Relaxed surfaces of LiNaSiB3 (R-3m)

Miller indices refer to the conventional cell with roughly a = 4.9 Å, c = 24.0 Å. A slab's termination, or an adsorbate's site, needn't be the most stable one. Unless it was free, the lattice is the bulk crystal's, which may come from another functional.

A (0001) slab (12 B, 4 Li, 4 Na and 4 Si atoms), relaxed in r2SCAN:
24
Lattice="4.8566 0 0 -2.4283 4.2059 0 0 0 29.4504" pbc="T T F"
Na 0 0 7.434
Si 2.428 1.402 8.88
Li 0 2.804 9.786
B 0.869 0.502 9.912
B 3.988 0.502 9.912
B 2.428 3.203 9.912
B 0 1.002 11.369
B -1.56 3.705 11.369
B 1.56 3.705 11.369
Li 2.428 1.402 11.489
Si 0 2.804 12.397
Na 0 0 13.87
Na 0 2.804 15.58
Si 0 0 17.053
Li 2.428 1.402 17.962
B 0 1.802 18.081
B -0.868 3.305 18.081
B 0.868 3.305 18.081
B -0.869 2.302 19.538
B 0.869 2.302 19.538
B 0 3.807 19.538
Li 0 0 19.665
Si 2.428 1.402 20.571
Na 0 2.804 22.016

A (10-11) slab (18 B, 6 Li, 6 Na and 6 Si atoms), relaxed in r2SCAN:
36
Lattice="4.8566 0 0 -2.4283 8.2905 0 0 0 26.1632" pbc="T T F"
Li 2.425 0.518 7.426
B -0.002 0.491 7.812
Na -0.003 3.108 7.973
Si -0.004 6.195 8.18
B -1.551 7.445 8.539
B 1.543 7.445 8.541
B 0.859 0.79 9.298
B 3.991 0.789 9.297
Na 2.425 5.023 9.521
Si 2.426 1.929 10.006
B 2.426 7.706 10.031
Li -0.002 7.693 10.493
Li 0 1.329 11.527
B 2.428 1.261 11.973
Si 2.428 7.027 12.011
Na 2.429 3.895 12.543
B -0.871 8.197 12.712
B 0.871 8.198 12.711
B 1.558 1.515 13.452
B 3.299 1.516 13.452
Na -0.001 5.818 13.62
B 2.429 0.162 14.19
Si 0 2.686 14.152
Li 0 0.094 14.636
Li 2.431 2.02 15.67
B 0.002 2.007 16.133
Si 0.002 7.784 16.158
Na 0.004 4.69 16.643
B 0.865 0.634 16.866
B 3.997 0.632 16.865
B 0.885 2.268 17.622
B 3.979 2.268 17.624
Si 2.432 3.518 17.983
Na 2.431 6.605 18.19
B 0.002 0.931 18.352
Li 2.431 0.905 18.737

A (10-10) slab (48 B, 16 Li, 16 Na and 16 Si atoms), relaxed in r2SCAN:
96
Lattice="4.8566 0 0 0 24.5134 0 0 0 27.4378" pbc="T T F"
Li 0 8.917 7.462
B 2.428 8.839 7.83
Si 0 6.198 7.868
B 1.552 7.386 8.321
B 3.304 7.386 8.321
Na 2.428 11.384 8.347
Na 2.428 4.629 8.52
Li 2.428 17.114 8.752
Si 2.428 14.411 9.098
B 0 17.039 9.134
B 1.575 8.86 9.355
B 3.282 8.86 9.355
B 0.881 15.593 9.634
B 3.975 15.593 9.634
Na 0 19.609 9.708
B 2.428 7.336 9.837
Si 0 9.848 10.239
Na 0 13.026 10.244
Li 0 0.985 10.258
Li 0 7.309 10.342
Si 0 22.739 10.424
B 2.428 0.852 10.614
B 0.862 17.081 10.65
B 3.995 17.081 10.65
B 1.55 23.882 11.037
B 3.307 23.882 11.037
B 0 15.607 11.15
Si 2.428 18.091 11.532
Na 2.428 21.29 11.513
Na 2.428 3.261 11.638
Li 2.428 8.993 11.646
Li 2.428 15.522 11.602
Si 2.428 6.362 11.683
B 1.564 0.785 12.139
B 3.292 0.785 12.139
B 0 8.866 12.074
B 0.872 7.406 12.574
B 3.985 7.406 12.574
B 2.428 23.805 12.553
Li 0 17.234 12.939
Si 0 14.598 12.987
Li 0 23.699 13.023
Si 0 1.756 13.064
Na 0 4.909 13.109
Na 0 11.378 13.06
B 2.428 17.102 13.364
B 0.871 8.872 13.571
B 3.985 8.872 13.571
B 1.557 15.642 13.867
B 3.299 15.642 13.867
B 0 7.411 14.074
Na 2.428 19.604 14.328
Li 2.428 0.815 14.415
Na 2.428 13.136 14.377
Si 2.428 22.757 14.374
Li 2.428 7.279 14.499
Si 2.428 9.915 14.45
B 0 0.708 14.884
B 1.556 17.107 14.864
B 3.3 17.107 14.864
B 0.864 23.729 15.299
B 3.993 23.729 15.299
B 2.428 15.647 15.364
Li 0 8.991 15.836
Li 0 15.521 15.791
Si 0 18.151 15.755
Na 0 21.252 15.8
Na 0 3.224 15.924
Si 0 6.422 15.906
B 2.428 8.906 16.288
B 0.878 0.631 16.4
B 3.978 0.631 16.4
B 1.566 7.432 16.788
B 3.29 7.432 16.788
B 0 23.662 16.824
Si 2.428 1.774 17.014
Li 2.428 17.205 17.096
Na 2.428 11.488 17.194
Si 2.428 14.665 17.198
Li 2.428 23.529 17.18
B 0 17.178 17.601
Na 2.428 4.904 17.73
B 1.547 8.92 17.804
B 3.31 8.92 17.804
B 0.854 15.654 18.083
B 4.003 15.654 18.083
B 2.428 7.474 18.303
Si 0 10.102 18.339
Li 0 7.4 18.686
Na 0 19.884 18.918
Na 0 13.129 19.091
B 0.876 17.127 19.117
B 3.98 17.127 19.117
B 0 15.674 19.608
Si 2.428 18.315 19.57
Li 2.428 15.596 19.976

A (10-10) slab (48 B, 16 Li, 16 Na and 16 Si atoms), relaxed in r2SCAN:
96
Lattice="4.8566 0 0 0 24.5134 0 0 0 27.4378" pbc="T T F"
Li 0 8.816 7.502
Si 0 6.103 7.919
B 2.428 8.737 7.867
B 1.55 7.297 8.383
B 3.306 7.297 8.383
Na 2.428 11.305 8.393
Na 2.428 4.503 8.498
Li 2.428 17.074 8.708
Si 2.428 14.369 9.061
B 0 16.997 9.09
B 1.572 8.793 9.388
B 3.284 8.793 9.388
B 0.881 15.557 9.598
B 3.976 15.557 9.598
Na 0 19.582 9.708
B 2.428 7.283 9.892
Na 0 12.995 10.219
Li 0 1.014 10.265
Si 0 9.805 10.257
Li 0 7.255 10.39
Si 0 22.759 10.414
B 2.428 0.88 10.62
B 0.862 17.053 10.604
B 3.994 17.053 10.604
B 1.55 23.903 11.031
B 3.307 23.903 11.031
B 0 15.581 11.112
Si 2.428 18.073 11.479
Na 2.428 21.303 11.473
Li 2.428 15.495 11.564
Na 2.428 3.278 11.675
Li 2.428 8.973 11.675
Si 2.428 6.347 11.753
B 1.564 0.797 12.143
B 3.293 0.797 12.143
B 0 8.854 12.107
B 2.428 23.815 12.546
B 0.872 7.402 12.626
B 3.985 7.402 12.626
Li 0 17.226 12.889
Si 0 14.588 12.959
Li 0 23.7 13.019
Si 0 1.76 13.084
Na 0 11.375 13.058
Na 0 4.908 13.175
B 2.428 17.092 13.313
B 0.871 8.877 13.607
B 3.986 8.877 13.607
B 1.558 15.636 13.831
B 3.299 15.636 13.831
B 0 7.421 14.124
Na 2.428 19.605 14.262
Li 2.428 0.814 14.419
Na 2.428 13.138 14.38
Si 2.428 22.753 14.353
Li 2.428 7.288 14.549
Si 2.428 9.925 14.479
B 1.556 17.112 14.812
B 3.3 17.112 14.812
B 0 0.698 14.892
B 2.428 15.66 15.331
B 0.865 23.716 15.294
B 3.992 23.716 15.294
Si 0 18.166 15.685
Li 0 15.54 15.763
Na 0 21.235 15.762
Li 0 9.018 15.874
Na 0 3.21 15.965
Si 0 6.44 15.959
B 2.428 8.932 16.326
B 0.879 0.61 16.407
B 3.978 0.61 16.407
B 1.566 7.46 16.834
B 3.291 7.46 16.834
B 0 23.634 16.818
Si 2.428 1.754 17.024
Li 2.428 17.258 17.048
Na 2.428 11.518 17.219
Si 2.428 14.708 17.181
Li 2.428 23.5 17.173
B 0 17.23 17.545
Na 2.428 4.932 17.73
B 1.548 8.957 17.84
B 3.309 8.957 17.84
B 0.856 15.72 18.05
B 4.001 15.72 18.05
B 2.428 7.516 18.347
Si 0 10.144 18.377
Li 0 7.439 18.729
Na 0 20.01 18.94
Na 0 13.208 19.045
B 0.878 17.216 19.055
B 3.979 17.216 19.055
Si 2.428 18.41 19.519
B 0 15.776 19.571
Li 2.428 15.697 19.935

A (10-12) slab (48 B, 16 Li, 16 Na and 16 Si atoms), relaxed in r2SCAN:
96
Lattice="4.8566 0 0 0 25.9165 0 0 0 27.3092" pbc="T T F"
Li 0 8.342 7.394
B 2.428 8.355 7.777
Na 2.428 11.017 7.863
Si 0 5.866 8.565
B 1.55 7.151 8.72
B 3.306 7.151 8.72
Li 2.428 0.226 8.886
Na 0 2.817 8.914
B 1.565 8.879 9.196
B 3.291 8.879 9.196
B 0 0.242 9.255
Si 0 10.125 9.67
Si 2.428 23.686 10.014
Na 2.428 4.948 10.105
Li 0 18.049 10.099
B 2.428 7.656 10.155
Na 2.428 20.656 10.202
B 0.882 24.974 10.204
B 3.975 24.974 10.204
B 2.428 18.07 10.47
Li 0 7.739 10.618
B 0.861 0.794 10.669
B 3.996 0.794 10.669
Si 2.428 2.034 11.16
Si 0 15.578 11.194
Li 2.428 9.818 11.298
B 1.545 16.86 11.389
B 3.311 16.86 11.389
Na 0 12.553 11.536
Na 0 22.762 11.532
B 0 25.482 11.632
B 0 9.859 11.722
B 1.562 18.592 11.891
B 3.295 18.592 11.891
Li 2.428 25.537 12.098
Si 2.428 7.377 12.23
Si 0 19.815 12.416
B 0.871 8.663 12.695
B 3.986 8.663 12.695
Na 2.428 14.625 12.674
Li 0 1.71 12.768
B 2.428 17.347 12.817
B 0.87 10.388 13.124
B 3.987 10.388 13.124
B 2.428 1.728 13.212
Na 2.428 4.418 13.285
Li 0 17.378 13.307
Si 2.428 11.66 13.601
Si 0 25.171 13.708
Na 0 6.496 14.024
Li 2.428 19.452 14.002
B 0 9.187 14.097
B 1.559 0.526 14.186
B 3.298 0.526 14.186
Li 2.428 9.204 14.542
B 0 19.483 14.492
B 1.558 2.251 14.615
B 3.299 2.251 14.615
Na 0 22.205 14.635
Si 2.428 17.016 14.893
Si 0 3.537 15.079
Li 0 11.294 15.211
B 0.866 18.239 15.418
B 3.99 18.239 15.418
B 2.428 1.055 15.587
B 2.428 11.348 15.678
Na 2.428 14.068 15.777
Na 2.428 24.277 15.774
B 0.883 19.97 15.92
B 3.974 19.97 15.92
Li 0 1.096 16.012
Si 0 8.88 16.149
Si 2.428 21.253 16.116
B 1.567 10.12 16.64
B 3.289 10.12 16.64
Li 2.428 3.175 16.691
B 0 18.76 16.839
B 1.546 11.856 17.105
B 3.31 11.856 17.105
Na 0 16.175 17.107
B 0 3.258 17.154
Na 0 5.966 17.204
Li 2.428 18.782 17.21
Si 0 13.144 17.295
Si 2.428 0.789 17.639
B 0.863 2.035 18.113
B 3.993 2.035 18.113
B 2.428 10.672 18.054
Na 2.428 8.097 18.395
Li 0 10.688 18.423
B 0.878 3.763 18.589
B 3.979 3.763 18.589
Si 2.428 5.048 18.744
Na 0 25.813 19.446
B 0 2.559 19.532
Li 2.428 2.572 19.916

A (31-42) slab (54 B, 18 Li, 18 Na and 18 Si atoms), relaxed in r2SCAN:
108
Lattice="8.6388 0 0 3.1782 16.6375 0 0 0 26.185" pbc="T T F"
B 0.554 0.409 7.361
Li 8.466 2.879 7.553
B 7.652 0.771 7.733
Na 3.06 1.119 7.846
Si 6.03 1.844 8.092
B 4.495 15.867 8.201
B 11.437 15.869 8.181
Na 8.729 15.476 8.42
B 7.784 4.926 8.556
Li 7.11 7.252 8.769
B 6.735 3.557 8.935
Na 1.625 5.618 8.9
B 0.289 0.639 9.132
Si 5.909 14.898 9.187
Si 4.603 6.362 9.348
Li 3.416 13.839 9.25
B 6.24 5.176 9.378
B 6.399 9.407 9.728
B 11.02 16.091 9.719
B 8.267 3.773 9.793
Na 4.164 3.434 9.889
Li 5.797 11.757 9.919
Na 8.922 10.124 10.017
Si 1.093 2.338 10.117
B 5.349 8.066 10.116
B 7.823 5.388 10.237
Si 3.248 10.966 10.323
B 4.864 9.713 10.538
Li 7.29 1.715 10.569
B 6.72 4.049 10.624
B 5.054 14.01 10.841
B 6.937 8.335 10.97
Na 2.785 8.066 11.114
Li 4.412 16.345 11.111
B 4.007 12.599 11.263
Si 8.453 6.998 11.388
B 6.435 9.954 11.382
Si 10.499 15.475 11.536
Na 7.613 14.602 11.641
Li 6.027 6.208 11.677
B 3.518 14.224 11.701
B 5.374 8.603 11.786
B 0.495 1.79 12.021
B 5.559 12.878 12.097
Li 8.535 4.219 12.203
Na 10.112 12.456 12.269
B 8.086 0.465 12.542
Si 6.057 3.397 12.505
Si 7.091 11.544 12.506
B 5.074 14.493 12.526
Na 3.061 2.365 12.673
Li 4.593 10.728 12.772
B 7.622 2.099 12.889
B 4.022 13.124 12.94
B 7.795 6.348 13.245
B 1.016 0.737 13.296
Li 7.224 8.745 13.413
Na 5.578 0.47 13.512
B 0.553 2.37 13.643
B 6.744 4.98 13.659
Si 4.726 7.929 13.679
Si 5.76 16.076 13.68
Na 1.705 7.016 13.916
Li 3.282 15.254 13.982
B 6.258 6.595 14.088
B 8.144 1.046 14.164
B 6.443 10.87 14.399
Na 4.204 4.871 14.544
B 8.299 5.249 14.484
Li 5.79 13.265 14.508
Si 1.318 3.998 14.649
B 5.382 9.519 14.803
Si 3.364 12.475 14.797
B 7.81 6.874 14.922
Li 7.405 3.128 15.074
Na 9.032 11.407 15.07
B 4.88 11.138 15.215
B 6.763 5.463 15.344
Li 1.349 1.121 15.616
B 6.953 9.76 15.647
B 5.097 15.424 15.561
Si 8.569 8.506 15.862
B 3.994 14.085 15.948
Si 7.546 0.497 16.068
B 6.468 11.407 16.069
Na 2.895 9.349 16.168
Li 6.021 7.716 16.266
Na 7.653 16.038 16.296
B 3.55 15.7 16.392
B 0.797 3.382 16.466
B 5.418 10.066 16.457
Si 7.214 13.111 16.837
B 5.577 14.297 16.807
Li 8.401 5.634 16.935
Si 5.908 4.575 16.998
B 8.349 2.197 17.053
Na 10.192 13.855 17.285
B 5.082 15.916 17.25
Li 4.707 12.221 17.416
B 4.033 14.547 17.629
Na 3.088 3.997 17.765
B 7.322 3.606 17.984
B 9.019 3.604 18.004
Si 2.609 0.992 18.093
Na 5.579 1.716 18.339
B 0.986 2.064 18.452
Li 3.351 16.594 18.632
B 8.085 2.427 18.824

A (01-12) slab (18 B, 6 Li, 6 Na and 6 Si atoms), relaxed in r2SCAN:
36
Lattice="4.8566 0 0 0 8.6388 0 0 0 26.5705" pbc="T T F"
Si 0 5.98 7.71
Na 2.428 4.295 7.852
Li 0 0.051 8.332
B 1.553 6.923 8.571
B 3.304 6.923 8.571
B 2.428 8.464 8.641
B 2.428 6.32 9.97
B 1.573 7.901 10.068
B 3.283 7.901 10.068
Na 2.428 1.807 10.289
Li 0 6.099 10.427
Si 2.428 4.74 11.346
Si 0 8.509 11.253
Na 0 2.867 12.202
Li 2.428 7.203 12.253
B 0.872 5.403 12.556
B 3.984 5.403 12.556
B 0 6.944 12.613
B 0 4.873 13.957
B 0.872 6.414 14.014
B 3.984 6.414 14.014
Li 2.428 4.614 14.318
Na 0 0.311 14.368
Si 2.428 7.077 15.224
Si 0 3.308 15.318
Li 0 5.718 16.144
Na 2.428 1.371 16.282
B 1.573 3.916 16.503
B 3.283 3.916 16.503
B 2.428 5.497 16.601
B 2.428 3.353 17.929
B 1.553 4.894 17.999
B 3.304 4.894 17.999
Li 0 3.127 18.239
Na 2.428 7.522 18.718
Si 0 5.837 18.861

A (02-21) slab (30 B, 10 Li, 10 Na and 10 Si atoms), relaxed in r2SCAN:
60
Lattice="4.8566 0 0 -2.4283 16.4023 0 0 0 26.2955" pbc="T T F"
Li 0 8.974 7.631
Si 0 6.238 7.777
B 2.428 8.873 7.999
Na 2.428 4.659 8.33
B 1.551 7.381 8.346
B 3.305 7.381 8.346
Na 2.428 11.367 8.725
B 1.573 8.747 9.518
B 3.283 8.747 9.518
Si 2.428 14.34 9.729
Li 0 0.695 9.769
B 2.428 7.188 9.849
B 2.428 0.536 10.121
Li 0 7.101 10.344
B -0.88 15.432 10.433
B 0.88 15.432 10.433
Si 0 9.644 10.496
Na 0 12.813 10.741
Na 2.428 2.882 11.289
B 1.563 0.364 11.634
B 3.293 0.364 11.633
Si 2.428 6.028 11.587
Li 2.428 8.654 11.808
B 0 15.248 11.938
B 0 8.485 12.225
Li 2.429 15.097 12.391
Si 0 1.267 12.628
B -0.872 6.981 12.579
B 0.872 6.981 12.579
Na 0 4.435 12.873
Na 0 10.889 13.422
B -0.872 8.342 13.717
B 0.872 8.342 13.717
Si 0 14.057 13.668
Li 2.428 0.227 13.904
B 0 6.839 14.071
B 0 0.075 14.358
Li 2.428 6.669 14.488
Si 2.428 9.296 14.708
B -1.563 14.96 14.662
B 1.563 14.96 14.662
Na 2.428 12.442 15.007
Na 0 2.51 15.555
Si 0 5.679 15.799
B -1.548 16.294 15.863
B 1.548 16.294 15.863
Li 0 8.223 15.952
B 2.428 14.788 16.174
B 2.428 8.136 16.446
Li 0 14.629 16.526
Si 2.428 0.984 16.566
B 1.574 6.576 16.778
B 3.283 6.576 16.778
Na 2.428 3.957 17.57
B 1.552 7.943 17.949
B 3.305 7.943 17.949
Na 2.428 10.665 17.965
B 2.428 6.451 18.296
Si 0 9.086 18.519
Li 0 6.349 18.665

A (20-25) slab (36 B, 12 Li, 12 Na and 12 Si atoms), relaxed in r2SCAN:
72
Lattice="4.8566 0 0 -2.4283 17.7822 0 0 0 27.7337" pbc="T T F"
Li 0.003 8.182 7.436
Na 2.432 10.885 7.746
B 2.431 8.215 7.818
Si 0.002 5.779 8.752
B 1.554 7.071 8.833
B 3.309 7.072 8.833
B 1.568 8.824 9.202
B 3.294 8.824 9.203
Na 0 2.764 9.273
Li 2.425 0.178 9.435
Si 0.003 10.096 9.602
B -0.004 0.225 9.795
B 2.431 7.663 10.234
Na 2.43 4.958 10.347
Li 0.004 7.766 10.689
Si -0.004 15.59 10.755
B -1.553 16.885 10.82
B 1.545 16.885 10.821
B 0.856 0.866 11.174
B 3.993 0.865 11.174
Li 2.43 9.89 11.243
Na -0.002 12.618 11.334
Si 2.425 2.129 11.59
B 0.002 9.949 11.665
B 2.425 17.481 12.215
Si 2.431 7.505 12.322
Na 2.425 14.764 12.308
B -0.868 8.815 12.708
B 0.873 8.816 12.708
Li -0.006 17.572 12.682
B -0.868 10.563 13.031
B 0.872 10.563 13.031
Li -0.001 1.91 13.212
Si 2.431 11.863 13.428
Na 2.428 4.637 13.559
B 2.426 1.955 13.657
B 0.002 9.423 14.076
Na 0.001 6.741 14.174
Si 2.426 17.298 14.306
Li 2.429 9.469 14.521
B 1.556 0.815 14.702
B 3.296 0.815 14.703
B 1.555 2.562 15.026
B 3.297 2.563 15.026
Li 0.006 11.588 15.052
Si -0.002 3.873 15.412
Na 2.432 14.396 15.426
B 2.432 11.68 15.519
B 2.426 1.429 16.069
Si 0.003 9.249 16.144
Na 0.002 16.543 16.4
Li -0.001 1.488 16.491
B 1.573 10.512 16.56
B 3.292 10.513 16.56
B -1.545 12.276 16.913
B 1.553 12.276 16.914
Li 2.424 3.612 17.045
Si 0.004 13.57 16.979
Na -0.001 6.42 17.387
B -0.003 3.715 17.499
B 2.432 11.154 17.939
Si 2.426 1.282 18.132
Li 0.004 11.201 18.299
B 0.86 2.554 18.531
B 3.991 2.554 18.531
Na 2.429 8.614 18.461
B 0.875 4.307 18.901
B 3.976 4.306 18.901
Si 2.426 5.6 18.982
B -0.003 3.164 19.916
Na -0.004 0.494 19.987
Li 2.425 3.196 20.298

A (10-10) slab (48 B, 16 Li, 16 Na and 16 Si atoms), relaxed in r2SCAN:
96
Lattice="4.8566 0 0 0 24.5134 0 0 0 26.0358" pbc="T T F"
Na 0 3.182 7.142
Li 0 8.873 7.416
Si 0 6.171 7.696
B 2.428 8.774 7.787
B 0.773 0.87 8.099
B 4.083 0.87 8.099
B 1.547 7.344 8.302
B 3.31 7.344 8.302
Na 2.428 11.35 8.398
B 0 24.046 8.642
Li 2.428 17.143 8.748
Si 2.428 1.648 8.83
Li 2.428 23.662 8.782
Na 2.428 4.849 8.929
Si 2.428 14.434 9.063
B 0 17.064 9.128
B 1.565 8.843 9.301
B 3.292 8.843 9.301
B 0.881 15.617 9.615
B 3.975 15.617 9.615
Na 0 19.62 9.721
B 2.428 7.382 9.814
Li 0 7.279 10.242
Si 0 9.867 10.174
Na 0 13.047 10.169
Si 0 22.772 10.216
Li 0 0.956 10.436
B 0.863 17.1 10.643
B 3.994 17.1 10.643
B 2.428 0.728 10.691
B 0 15.623 11.125
B 1.559 23.773 11.171
B 3.298 23.773 11.171
Si 2.428 18.11 11.538
Li 2.428 9.03 11.584
Li 2.428 15.539 11.572
Na 2.428 21.247 11.588
Si 2.428 6.389 11.659
Na 2.428 3.219 11.766
B 0 8.887 12.007
B 1.558 0.708 12.188
B 3.299 0.708 12.188
B 0.87 7.435 12.527
B 3.987 7.435 12.527
B 2.428 23.749 12.674
Si 0 14.603 12.943
Li 0 17.245 12.931
Na 0 11.397 12.964
Si 0 1.74 13.093
Na 0 4.945 13.072
Li 0 23.611 13.105
B 2.428 17.106 13.362
B 0.87 8.908 13.509
B 3.987 8.908 13.509
B 1.558 15.634 13.847
B 3.299 15.634 13.847
B 0 7.456 14.029
Na 2.428 13.123 14.269
Si 2.428 9.953 14.377
Na 2.428 19.609 14.448
Li 2.428 0.804 14.463
Li 2.428 7.312 14.452
Si 2.428 22.746 14.498
B 0 0.719 14.911
B 1.559 17.082 14.865
B 3.298 17.082 14.865
B 2.428 15.614 15.344
B 0.863 23.755 15.393
B 3.994 23.755 15.393
Li 0 15.386 15.6
Li 0 9.063 15.794
Si 0 18.083 15.82
Na 0 3.295 15.867
Si 0 6.475 15.862
B 2.428 8.96 16.222
Na 0 21.236 16.315
B 0.881 0.725 16.42
B 3.975 0.725 16.42
B 1.565 7.5 16.735
B 3.292 7.5 16.735
B 0 23.791 16.908
Si 2.428 1.908 16.973
Na 2.428 11.493 17.107
Si 2.428 14.694 17.206
Li 2.428 17.193 17.254
Li 2.428 23.713 17.288
B 0 16.81 17.394
Na 2.428 4.993 17.637
B 1.547 8.998 17.734
B 3.31 8.998 17.734
B 0.773 15.472 17.936
B 4.083 15.472 17.936
B 2.428 7.568 18.249
Si 0 10.171 18.339
Li 0 7.469 18.619
Na 0 13.16 18.894

A (01-11) slab (48 B, 16 Li, 16 Na and 16 Si atoms), relaxed in r2SCAN:
96
Lattice="4.8566 0 0 -2.4283 24.8716 0 0 0 27.851" pbc="T T F"
Si 0 6.13 7.836
Li -0.001 8.869 7.909
Na 2.428 4.456 8.191
B 2.428 8.738 8.265
B 1.551 7.224 8.495
B 3.305 7.224 8.495
Si 2.429 22.713 9.016
Na 2.428 11.165 9.153
Li 0 0.614 9.255
Na 0 21.095 9.457
B 2.429 0.438 9.592
B -0.873 23.768 9.733
B 0.874 23.768 9.733
B 1.573 8.496 9.772
B 3.282 8.496 9.772
B 2.428 6.916 9.976
Si 2.428 13.988 10.405
Li -0.001 6.804 10.462
Li 2.428 16.722 10.639
Si -0.001 9.315 10.823
Na 2.428 2.597 11.022
B 0 16.537 10.976
B 1.574 0.066 11.078
B 3.284 0.066 11.078
B -0.881 15.02 11.191
B 0.881 15.02 11.191
B 0 23.36 11.206
Na 0 12.4 11.32
Si 2.428 5.636 11.614
Li 2.429 23.194 11.69
Li 2.428 8.231 12.049
Si 0 0.831 12.164
Na 0 18.832 12.225
B -0.001 8.035 12.467
B -0.865 16.278 12.474
B 0.865 16.278 12.474
Na 0 3.95 12.706
B 0.872 6.508 12.675
B 3.983 6.508 12.675
B 0 14.743 12.68
Si 0.001 21.979 12.797
Li 2.428 14.56 13.12
Li 0.001 24.548 13.337
Si 2.428 17.117 13.52
B 2.429 24.34 13.717
B 0.871 7.746 13.946
B 3.984 7.746 13.946
Na 0 10.304 13.894
B -1.556 22.809 13.905
B 1.557 22.809 13.905
Na 2.429 20.25 13.957
B -0.001 6.214 14.134
Si 0 13.437 14.331
Li 2.428 6.007 14.514
Li 0 15.994 14.731
Na 0 1.732 15.145
Si 2.428 8.575 15.054
B 2.428 15.812 15.171
B -1.555 24.046 15.176
B 1.556 24.046 15.176
B 1.564 14.276 15.377
B 3.293 14.276 15.377
B 2.429 22.519 15.384
Na 2.428 11.722 15.626
Si 0 4.851 15.687
Li 0.001 22.323 15.802
Si 2.429 0.047 16.237
Li -0.001 7.361 16.161
Na 2.428 18.154 16.531
B 2.428 7.194 16.645
B 1.547 15.534 16.66
B 3.31 15.534 16.66
Na 2.428 3.086 16.829
B 1.573 5.616 16.773
B 3.283 5.616 16.773
B 2.428 14.017 16.875
Si 2.429 21.239 17.028
Li 0 13.833 17.212
Si 0 16.567 17.446
Li 2.429 23.75 17.389
B 0.001 23.638 17.875
B 1.554 6.786 18.118
B 3.302 6.786 18.118
B -0.854 22.058 18.079
B 0.855 22.058 18.079
B 2.428 5.245 18.259
Na 2.428 9.459 18.394
Li 0 5.069 18.596
Na 0 19.39 18.698
Si 0 7.841 18.835
B -0.876 23.33 19.356
B 0.878 23.33 19.356
B 0.001 21.816 19.586
Na 2.429 1.227 19.66
Li 2.429 21.685 19.942
Si 2.429 24.424 20.015
